Relaxed structures from a DFT study of Al(C2H5)2(dmap) adsorbed on Al-terminated θ-CuAl2(001)

They can include metastable forms and reference structures, such as a clean host or a free molecule. Learned potentials proposed many of the starting structures, and made any amorphous part.

A slab (Al81C9Cu30H22NO), relaxed in rev-vdW-DF2 with the first 60 atoms held:
144
Lattice="13.5152 0 0 0 13.5152 0 0 0 27.5" pbc="T T F"
Al 2.275 0.068 6
Al 5.474 0.428 6
Al 13.447 2.275 6
Al 3.131 2.635 6
Al 7.681 2.771 6
Al 10.88 3.131 6
Al 5.338 4.978 6
Al 8.537 5.338 6
Al 13.087 5.474 6
Al 2.771 5.834 6
Al 10.744 7.681 6
Al 0.428 8.041 6
Al 4.978 8.177 6
Al 8.177 8.537 6
Al 2.635 10.384 6
Al 5.834 10.744 6
Al 10.384 10.88 6
Al 0.068 11.24 6
Al 8.041 13.087 6
Al 11.24 13.447 6
Cu 0 0 7.218
Cu 9.461 1.352 7.218
Cu 5.406 2.703 7.218
Cu 1.352 4.055 7.218
Cu 10.812 5.406 7.218
Cu 6.758 6.758 7.218
Cu 2.703 8.109 7.218
Cu 12.164 9.461 7.218
Cu 8.109 10.812 7.218
Cu 4.055 12.164 7.218
Al 3.987 0.924 8.435
Al 7.186 1.284 8.435
Al 11.736 1.419 8.435
Al 1.419 1.779 8.435
Al 9.393 3.627 8.435
Al 12.591 3.987 8.435
Al 3.627 4.122 8.435
Al 6.826 4.482 8.435
Al 1.284 6.33 8.435
Al 4.482 6.69 8.435
Al 9.033 6.826 8.435
Al 12.232 7.186 8.435
Al 6.69 9.033 8.435
Al 9.889 9.393 8.435
Al 0.924 9.529 8.435
Al 4.122 9.889 8.435
Al 12.096 11.736 8.435
Al 1.779 12.096 8.435
Al 6.33 12.232 8.435
Al 9.529 12.591 8.435
Cu 0 0 9.653
Cu 9.461 1.352 9.653
Cu 5.406 2.703 9.653
Cu 1.352 4.055 9.653
Cu 10.812 5.406 9.653
Cu 6.758 6.758 9.653
Cu 2.703 8.109 9.653
Cu 12.164 9.461 9.653
Cu 8.109 10.812 9.653
Cu 4.055 12.164 9.653
Al 2.287 0.085 10.81
Al 5.494 0.417 10.806
Al 13.434 2.28 10.813
Al 3.128 2.62 10.811
Al 7.686 2.787 10.816
Al 10.901 3.121 10.811
Al 5.325 4.981 10.803
Al 8.522 5.321 10.801
Al 13.1 5.496 10.811
Al 2.791 5.823 10.8
Al 10.702 7.687 10.786
Al 0.431 8.027 10.805
Al 5.002 8.208 10.79
Al 2.64 10.385 10.834
Al 5.84 10.724 10.787
Al 10.396 10.92 10.794
Al 0.104 11.234 10.807
Al 8.025 13.088 10.81
Al 11.241 13.443 10.808
Al 8.141 8.544 10.851
Cu 0.013 0.003 12.123
Cu 9.456 1.367 12.122
Cu 5.413 2.696 12.122
Cu 1.351 4.061 12.123
Cu 10.83 5.398 12.113
Cu 2.729 8.121 12.111
Cu 12.186 9.471 12.11
Cu 8.112 10.789 12.147
Cu 4.061 12.154 12.119
Cu 6.755 6.808 12.161
Al 4.461 6.609 13.014
Al 9.909 9.296 12.98
Al 4.348 9.831 13.006
Al 3.959 0.92 13.086
Al 7.168 1.214 13.076
Al 11.744 1.446 13.093
Al 1.477 1.771 13.08
Al 9.34 3.656 13.077
Al 12.582 3.929 13.079
Al 3.633 4.133 13.099
Al 6.848 4.488 13.083
Al 1.259 6.36 13.077
Al 9.059 6.819 13.062
Al 12.278 7.183 13.07
Al 0.951 9.559 13.092
Al 12.06 11.756 13.075
Al 1.777 12.048 13.087
Al 6.341 12.24 13.082
Al 9.579 12.601 13.064
Al 6.85 9.025 13.456
H 9.201 10.576 15.29
H 3.916 7.12 15.372
H 3.121 8.671 15.443
O 6.957 8.995 15.391
H 8.82 8.139 15.615
H 6.978 6.456 15.846
C 3.745 7.985 16.045
H 5.738 12.088 15.995
H 4.015 11.713 16.108
C 8.191 8.863 16.165
C 8.915 10.19 16.28
Al 5.423 8.945 16.463
C 4.929 11.851 16.709
H 8.272 10.94 16.766
H 5.658 5.832 16.868
C 6.647 6.309 16.884
H 1.911 7.173 16.942
H 9.836 10.069 16.873
C 2.916 7.505 17.251
H 4.778 12.75 17.329
H 7.365 5.653 17.404
C 5.263 10.599 17.543
N 6.551 7.619 17.579
C 7.86 8.317 17.567
H 3.383 6.647 17.761
H 8.662 7.639 17.913
H 2.777 8.299 18.003
H 6.17 10.8 18.144
H 7.785 9.148 18.283
H 4.457 10.439 18.285
H 5.139 6.897 18.975
C 6.1 7.424 18.974
H 6.838 6.831 19.54
H 5.973 8.402 19.456

A slab (Al81C9Cu30H22NO), relaxed in rev-vdW-DF2 with the first 60 atoms held:
144
Lattice="13.5152 0 0 0 13.5152 0 0 0 27.5" pbc="T T F"
Al 2.275 0.068 6
Al 5.474 0.428 6
Al 13.447 2.275 6
Al 3.131 2.635 6
Al 7.681 2.771 6
Al 10.88 3.131 6
Al 5.338 4.978 6
Al 8.537 5.338 6
Al 13.087 5.474 6
Al 2.771 5.834 6
Al 10.744 7.681 6
Al 0.428 8.041 6
Al 4.978 8.177 6
Al 8.177 8.537 6
Al 2.635 10.384 6
Al 5.834 10.744 6
Al 10.384 10.88 6
Al 0.068 11.24 6
Al 8.041 13.087 6
Al 11.24 13.447 6
Cu 0 0 7.218
Cu 9.461 1.352 7.218
Cu 5.406 2.703 7.218
Cu 1.352 4.055 7.218
Cu 10.812 5.406 7.218
Cu 6.758 6.758 7.218
Cu 2.703 8.109 7.218
Cu 12.164 9.461 7.218
Cu 8.109 10.812 7.218
Cu 4.055 12.164 7.218
Al 3.987 0.924 8.435
Al 7.186 1.284 8.435
Al 11.736 1.419 8.435
Al 1.419 1.779 8.435
Al 9.393 3.627 8.435
Al 12.591 3.987 8.435
Al 3.627 4.122 8.435
Al 6.826 4.482 8.435
Al 1.284 6.33 8.435
Al 4.482 6.69 8.435
Al 9.033 6.826 8.435
Al 12.232 7.186 8.435
Al 6.69 9.033 8.435
Al 9.889 9.393 8.435
Al 0.924 9.529 8.435
Al 4.122 9.889 8.435
Al 12.096 11.736 8.435
Al 1.779 12.096 8.435
Al 6.33 12.232 8.435
Al 9.529 12.591 8.435
Cu 0 0 9.653
Cu 9.461 1.352 9.653
Cu 5.406 2.703 9.653
Cu 1.352 4.055 9.653
Cu 10.812 5.406 9.653
Cu 6.758 6.758 9.653
Cu 2.703 8.109 9.653
Cu 12.164 9.461 9.653
Cu 8.109 10.812 9.653
Cu 4.055 12.164 9.653
Al 2.271 0.069 10.819
Al 5.495 0.417 10.814
Al 13.443 2.3 10.78
Al 3.107 2.59 10.783
Al 7.698 2.788 10.807
Al 10.918 3.14 10.767
Al 5.306 4.988 10.799
Al 8.549 5.323 10.813
Al 13.095 5.456 10.829
Al 10.743 7.682 10.825
Al 0.426 7.995 10.781
Al 4.998 8.23 10.769
Al 8.209 8.532 10.803
Al 2.616 10.388 10.816
Al 5.834 10.748 10.813
Al 10.393 10.901 10.802
Al 0.085 11.234 10.81
Al 8.032 13.094 10.812
Al 11.241 13.438 10.834
Al 2.742 5.837 10.855
Cu 13.501 0.012 12.128
Cu 9.494 1.349 12.122
Cu 5.428 2.687 12.117
Cu 10.854 5.408 12.144
Cu 6.782 6.752 12.109
Cu 2.702 8.098 12.123
Cu 12.165 9.462 12.111
Cu 8.11 10.814 12.118
Cu 4.047 12.164 12.132
Cu 1.331 4.08 12.16
Al 11.833 1.695 12.96
Al 3.667 4.129 12.994
Al 4.517 6.667 12.985
Al 12.425 7.165 12.988
Al 3.917 0.945 13.068
Al 7.205 1.234 13.084
Al 1.425 1.785 13.093
Al 9.408 3.627 13.067
Al 6.919 4.455 13.063
Al 9.06 6.88 13.078
Al 6.655 9.043 13.069
Al 9.883 9.367 13.089
Al 0.927 9.54 13.086
Al 4.171 9.874 13.078
Al 12.057 11.738 13.087
Al 1.747 12.041 13.089
Al 6.341 12.274 13.091
Al 9.574 12.573 13.086
Al 1.403 6.316 13.313
Al 12.667 4.212 13.434
O 1.885 6.11 15.13
Al 3.671 5.572 15.433
H 10.505 4.938 15.624
H 5.664 7.22 15.592
H 11.258 2.702 15.743
N 12.547 4.391 15.702
H 11.619 6.315 15.702
H 0.059 6.824 15.712
H 3.195 3.023 15.752
H 12.99 2.324 15.937
H 4.848 3.455 16.106
C 11.437 5.301 16.079
C 0.848 6.179 16.139
H 4.19 8.011 16.102
C 12.197 3.036 16.203
H 1.051 4.032 16.175
C 4.761 7.07 16.213
C 3.802 3.767 16.303
C 0.284 4.781 16.423
H 1.836 7.815 17.148
H 11.324 5.326 17.178
H 12.079 3.065 17.302
C 1.392 6.841 17.396
H 0.068 4.693 17.505
C 5.214 6.888 17.673
C 3.523 3.63 17.812
H 5.825 5.98 17.795
H 2.159 6.219 17.883
H 5.825 7.739 18.018
H 2.477 3.863 18.068
H 0.579 7.001 18.119
H 3.711 2.603 18.168
H 4.156 4.301 18.41
H 4.364 6.802 18.368

A slab (Al81C9Cu30H22NO), relaxed in rev-vdW-DF2 with the first 60 atoms held:
144
Lattice="13.5152 0 0 0 13.5152 0 0 0 27.5" pbc="T T F"
Al 2.275 0.068 6
Al 5.474 0.428 6
Al 13.447 2.275 6
Al 3.131 2.635 6
Al 7.681 2.771 6
Al 10.88 3.131 6
Al 5.338 4.978 6
Al 8.537 5.338 6
Al 13.087 5.474 6
Al 2.771 5.834 6
Al 10.744 7.681 6
Al 0.428 8.041 6
Al 4.978 8.177 6
Al 8.177 8.537 6
Al 2.635 10.384 6
Al 5.834 10.744 6
Al 10.384 10.88 6
Al 0.068 11.24 6
Al 8.041 13.087 6
Al 11.24 13.447 6
Cu 0 0 7.218
Cu 9.461 1.352 7.218
Cu 5.406 2.703 7.218
Cu 1.352 4.055 7.218
Cu 10.812 5.406 7.218
Cu 6.758 6.758 7.218
Cu 2.703 8.109 7.218
Cu 12.164 9.461 7.218
Cu 8.109 10.812 7.218
Cu 4.055 12.164 7.218
Al 3.987 0.924 8.435
Al 7.186 1.284 8.435
Al 11.736 1.419 8.435
Al 1.419 1.779 8.435
Al 9.393 3.627 8.435
Al 12.591 3.987 8.435
Al 3.627 4.122 8.435
Al 6.826 4.482 8.435
Al 1.284 6.33 8.435
Al 4.482 6.69 8.435
Al 9.033 6.826 8.435
Al 12.232 7.186 8.435
Al 6.69 9.033 8.435
Al 9.889 9.393 8.435
Al 0.924 9.529 8.435
Al 4.122 9.889 8.435
Al 12.096 11.736 8.435
Al 1.779 12.096 8.435
Al 6.33 12.232 8.435
Al 9.529 12.591 8.435
Cu 0 0 9.653
Cu 9.461 1.352 9.653
Cu 5.406 2.703 9.653
Cu 1.352 4.055 9.653
Cu 10.812 5.406 9.653
Cu 6.758 6.758 9.653
Cu 2.703 8.109 9.653
Cu 12.164 9.461 9.653
Cu 8.109 10.812 9.653
Cu 4.055 12.164 9.653
Al 2.28 0.075 10.803
Al 5.49 0.423 10.803
Al 13.426 2.279 10.802
Al 3.126 2.606 10.8
Al 7.681 2.784 10.81
Al 10.896 3.119 10.809
Al 5.319 4.984 10.802
Al 8.515 5.313 10.784
Al 13.11 5.505 10.76
Al 2.797 5.827 10.79
Al 10.723 7.693 10.827
Al 4.965 8.201 10.78
Al 8.167 8.534 10.825
Al 2.648 10.38 10.813
Al 5.802 10.721 10.767
Al 10.386 10.872 10.828
Al 0.1 11.199 10.818
Al 8.023 13.095 10.798
Al 11.219 13.42 10.789
Al 0.433 8.061 10.866
Cu 13.505 0.002 12.111
Cu 9.458 1.353 12.118
Cu 5.41 2.71 12.12
Cu 1.36 4.02 12.099
Cu 10.782 5.382 12.103
Cu 6.73 6.792 12.114
Cu 8.063 10.804 12.114
Cu 4.048 12.15 12.119
Cu 2.724 8.125 12.151
Cu 12.176 9.425 12.303
Al 1.266 6.279 13.022
Al 12.301 7.023 13.036
Al 6.38 9.138 12.997
Al 12.008 11.803 13.036
Al 1.727 12.003 12.988
Al 6.33 12.285 13.03
Al 3.946 0.942 13.059
Al 7.175 1.247 13.084
Al 11.747 1.468 13.074
Al 1.455 1.75 13.083
Al 9.32 3.636 13.073
Al 12.591 3.965 13.072
Al 3.633 4.159 13.073
Al 6.846 4.506 13.08
Al 4.476 6.64 13.064
Al 8.994 6.816 13.058
Al 9.755 9.312 13.064
Al 9.523 12.579 13.074
Al 1.005 9.475 13.251
Al 3.857 10.017 13.442
O 0.577 9.075 15.025
Al 12.199 9.174 15.005
H 10.876 6.81 15.14
H 2.769 7.448 15.389
H 5.125 11.836 15.536
H 3.434 12.403 15.491
N 3.67 10.296 15.694
C 11.376 7.506 15.838
H 10.674 11.035 15.904
H 12.308 11.659 15.852
H 5.668 9.679 15.986
H 1.742 11.062 16.034
C 4.123 11.688 15.961
H 4.497 8.354 16.065
C 11.72 10.764 16.136
H 1.332 6.813 16.211
C 2.095 7.599 16.245
C 1.424 8.962 16.196
H 12.936 6.054 16.31
C 4.667 9.398 16.338
H 10.523 7.99 16.356
C 2.328 10.191 16.365
C 12.191 6.674 16.835
H 0.737 9.031 17.057
H 4.162 11.871 17.051
H 2.666 7.481 17.178
H 11.55 5.982 17.406
H 4.621 9.51 17.436
H 2.516 10.309 17.451
H 12.731 7.293 17.571
C 11.852 10.533 17.654
H 11.318 9.626 17.98
H 12.903 10.418 17.967
H 11.443 11.375 18.237

A slab (Al81C9Cu30H22NO), relaxed in rev-vdW-DF2 with the first 60 atoms held:
144
Lattice="13.5152 0 0 0 13.5152 0 0 0 27.5" pbc="T T F"
Al 2.275 0.068 6
Al 5.474 0.428 6
Al 13.447 2.275 6
Al 3.131 2.635 6
Al 7.681 2.771 6
Al 10.88 3.131 6
Al 5.338 4.978 6
Al 8.537 5.338 6
Al 13.087 5.474 6
Al 2.771 5.834 6
Al 10.744 7.681 6
Al 0.428 8.041 6
Al 4.978 8.177 6
Al 8.177 8.537 6
Al 2.635 10.384 6
Al 5.834 10.744 6
Al 10.384 10.88 6
Al 0.068 11.24 6
Al 8.041 13.087 6
Al 11.24 13.447 6
Cu 0 0 7.218
Cu 9.461 1.352 7.218
Cu 5.406 2.703 7.218
Cu 1.352 4.055 7.218
Cu 10.812 5.406 7.218
Cu 6.758 6.758 7.218
Cu 2.703 8.109 7.218
Cu 12.164 9.461 7.218
Cu 8.109 10.812 7.218
Cu 4.055 12.164 7.218
Al 3.987 0.924 8.435
Al 7.186 1.284 8.435
Al 11.736 1.419 8.435
Al 1.419 1.779 8.435
Al 9.393 3.627 8.435
Al 12.591 3.987 8.435
Al 3.627 4.122 8.435
Al 6.826 4.482 8.435
Al 1.284 6.33 8.435
Al 4.482 6.69 8.435
Al 9.033 6.826 8.435
Al 12.232 7.186 8.435
Al 6.69 9.033 8.435
Al 9.889 9.393 8.435
Al 0.924 9.529 8.435
Al 4.122 9.889 8.435
Al 12.096 11.736 8.435
Al 1.779 12.096 8.435
Al 6.33 12.232 8.435
Al 9.529 12.591 8.435
Cu 0 0 9.653
Cu 9.461 1.352 9.653
Cu 5.406 2.703 9.653
Cu 1.352 4.055 9.653
Cu 10.812 5.406 9.653
Cu 6.758 6.758 9.653
Cu 2.703 8.109 9.653
Cu 12.164 9.461 9.653
Cu 8.109 10.812 9.653
Cu 4.055 12.164 9.653
Al 2.288 0.086 10.809
Al 5.493 0.416 10.809
Al 13.434 2.281 10.813
Al 3.129 2.622 10.813
Al 7.685 2.791 10.816
Al 10.9 3.122 10.811
Al 5.327 4.983 10.807
Al 8.523 5.324 10.804
Al 13.1 5.496 10.812
Al 2.793 5.825 10.801
Al 10.704 7.682 10.785
Al 0.431 8.028 10.803
Al 5.002 8.209 10.792
Al 8.146 8.54 10.842
Al 2.643 10.384 10.839
Al 5.843 10.728 10.792
Al 10.397 10.921 10.794
Al 0.105 11.233 10.803
Al 8.024 13.088 10.813
Al 11.241 13.444 10.808
Cu 0.013 0.005 12.122
Cu 9.454 1.367 12.123
Cu 5.414 2.7 12.124
Cu 1.351 4.063 12.124
Cu 10.83 5.399 12.115
Cu 2.732 8.124 12.11
Cu 12.181 9.471 12.109
Cu 8.116 10.794 12.14
Cu 4.061 12.155 12.123
Cu 6.754 6.807 12.155
Al 4.463 6.615 13.025
Al 9.902 9.278 12.966
Al 4.362 9.83 13.01
Al 3.961 0.922 13.09
Al 7.166 1.214 13.077
Al 11.743 1.443 13.096
Al 1.479 1.773 13.08
Al 9.337 3.657 13.076
Al 12.581 3.926 13.078
Al 3.634 4.138 13.1
Al 6.846 4.494 13.092
Al 1.26 6.364 13.076
Al 9.051 6.804 13.082
Al 12.279 7.184 13.071
Al 0.944 9.556 13.089
Al 12.064 11.757 13.076
Al 1.77 12.042 13.079
Al 6.34 12.236 13.099
Al 9.582 12.601 13.066
Al 6.88 9.018 13.434
H 9.38 10.367 15.221
H 2.975 8.883 15.347
O 6.949 9.024 15.346
H 3.706 7.304 15.389
H 8.701 8.033 15.806
H 3.577 11.777 15.757
C 3.587 8.226 15.994
H 6.751 6.577 16.092
C 8.118 8.883 16.206
C 8.973 10.137 16.217
Al 5.305 9.197 16.253
H 8.379 11.005 16.546
H 5.99 11.649 16.528
C 3.842 11.708 16.826
H 9.825 10.005 16.904
H 1.72 7.621 16.978
C 5.212 11.029 17.015
H 5.35 6.151 17.106
C 6.36 6.579 17.118
C 2.758 7.885 17.246
H 3.817 12.734 17.229
H 3.031 11.143 17.315
N 6.299 7.968 17.639
C 7.64 8.591 17.637
H 7.014 5.96 17.757
H 3.164 7.017 17.791
H 2.703 8.725 17.959
H 5.477 11.037 18.091
H 8.372 7.949 18.162
H 7.553 9.535 18.196
H 4.779 7.488 19.028
C 5.763 7.969 19.017
H 5.659 9.004 19.368
H 6.441 7.421 19.694

A slab (Al81C9Cu30H22NO), relaxed in rev-vdW-DF2 with the first 60 atoms held:
144
Lattice="13.5152 0 0 0 13.5152 0 0 0 27.5" pbc="T T F"
Al 2.275 0.068 6
Al 5.474 0.428 6
Al 13.447 2.275 6
Al 3.131 2.635 6
Al 7.681 2.771 6
Al 10.88 3.131 6
Al 5.338 4.978 6
Al 8.537 5.338 6
Al 13.087 5.474 6
Al 2.771 5.834 6
Al 10.744 7.681 6
Al 0.428 8.041 6
Al 4.978 8.177 6
Al 8.177 8.537 6
Al 2.635 10.384 6
Al 5.834 10.744 6
Al 10.384 10.88 6
Al 0.068 11.24 6
Al 8.041 13.087 6
Al 11.24 13.447 6
Cu 0 0 7.218
Cu 9.461 1.352 7.218
Cu 5.406 2.703 7.218
Cu 1.352 4.055 7.218
Cu 10.812 5.406 7.218
Cu 6.758 6.758 7.218
Cu 2.703 8.109 7.218
Cu 12.164 9.461 7.218
Cu 8.109 10.812 7.218
Cu 4.055 12.164 7.218
Al 3.987 0.924 8.435
Al 7.186 1.284 8.435
Al 11.736 1.419 8.435
Al 1.419 1.779 8.435
Al 9.393 3.627 8.435
Al 12.591 3.987 8.435
Al 3.627 4.122 8.435
Al 6.826 4.482 8.435
Al 1.284 6.33 8.435
Al 4.482 6.69 8.435
Al 9.033 6.826 8.435
Al 12.232 7.186 8.435
Al 6.69 9.033 8.435
Al 9.889 9.393 8.435
Al 0.924 9.529 8.435
Al 4.122 9.889 8.435
Al 12.096 11.736 8.435
Al 1.779 12.096 8.435
Al 6.33 12.232 8.435
Al 9.529 12.591 8.435
Cu 0 0 9.653
Cu 9.461 1.352 9.653
Cu 5.406 2.703 9.653
Cu 1.352 4.055 9.653
Cu 10.812 5.406 9.653
Cu 6.758 6.758 9.653
Cu 2.703 8.109 9.653
Cu 12.164 9.461 9.653
Cu 8.109 10.812 9.653
Cu 4.055 12.164 9.653
Al 2.298 0.127 10.769
Al 5.481 0.426 10.813
Al 13.434 2.291 10.81
Al 7.686 2.79 10.807
Al 10.898 3.127 10.809
Al 5.314 5.005 10.784
Al 8.53 5.328 10.807
Al 13.092 5.474 10.809
Al 2.794 5.845 10.785
Al 10.718 7.686 10.808
Al 0.415 7.994 10.774
Al 4.962 8.165 10.816
Al 8.184 8.526 10.814
Al 5.803 10.703 10.773
Al 10.383 10.899 10.806
Al 0.103 11.233 10.8
Al 8.013 13.097 10.804
Al 11.226 13.433 10.807
Al 3.14 2.662 10.854
Al 2.661 10.374 10.861
Cu 13.496 0.017 12.11
Cu 9.45 1.354 12.122
Cu 5.389 2.729 12.136
Cu 1.379 4.063 12.132
Cu 10.817 5.406 12.12
Cu 6.723 6.767 12.147
Cu 12.135 9.463 12.113
Cu 8.103 10.815 12.109
Cu 4.048 12.139 12.129
Cu 2.723 8.126 12.151
Al 3.718 4.424 13.015
Al 6.899 4.469 13.03
Al 6.533 9.114 12.953
Al 0.88 9.56 12.988
Al 1.745 12.109 13.005
Al 3.954 0.927 13.093
Al 7.154 1.241 13.079
Al 11.739 1.485 13.076
Al 1.473 1.765 13.072
Al 9.375 3.636 13.09
Al 12.604 3.96 13.096
Al 1.248 6.346 13.058
Al 9.036 6.85 13.088
Al 12.276 7.174 13.073
Al 9.849 9.34 13.081
Al 12.012 11.765 13.057
Al 6.328 12.261 13.062
Al 9.528 12.589 13.097
Al 4.052 9.931 13.331
Al 4.545 6.958 13.415
O 3.504 9.944 15.147
Al 1.765 10.665 15.402
H 0.287 0.05 15.517
H 5.266 5.127 15.623
N 4.673 7.162 15.635
H 6.109 8.691 15.566
H 6.615 6.304 15.656
H 12.171 10.021 15.67
H 0.591 8.334 15.752
H 3.018 5.878 15.867
H 2.615 7.616 15.87
H 5.901 11.068 15.88
H 2.755 13.006 15.933
C 5.611 6.083 16.043
C 3.34 6.87 16.212
C 5.229 8.436 16.179
C 0.623 9.285 16.314
C 4.312 9.658 16.316
C 1.941 12.406 16.379
C 0.677 13.271 16.506
C 12.698 9.742 16.599
C 5.176 10.86 16.684
H 4.557 11.753 16.831
H 13.379 12.739 17.022
H 0.865 0.687 17.068
H 5.646 6.01 17.144
H 12.098 8.951 17.079
H 3.595 9.461 17.134
H 5.592 8.235 17.206
H 3.388 6.872 17.316
H 1.126 9.043 17.274
H 12.67 10.621 17.26
H 2.297 12.13 17.394
H 5.736 10.667 17.612
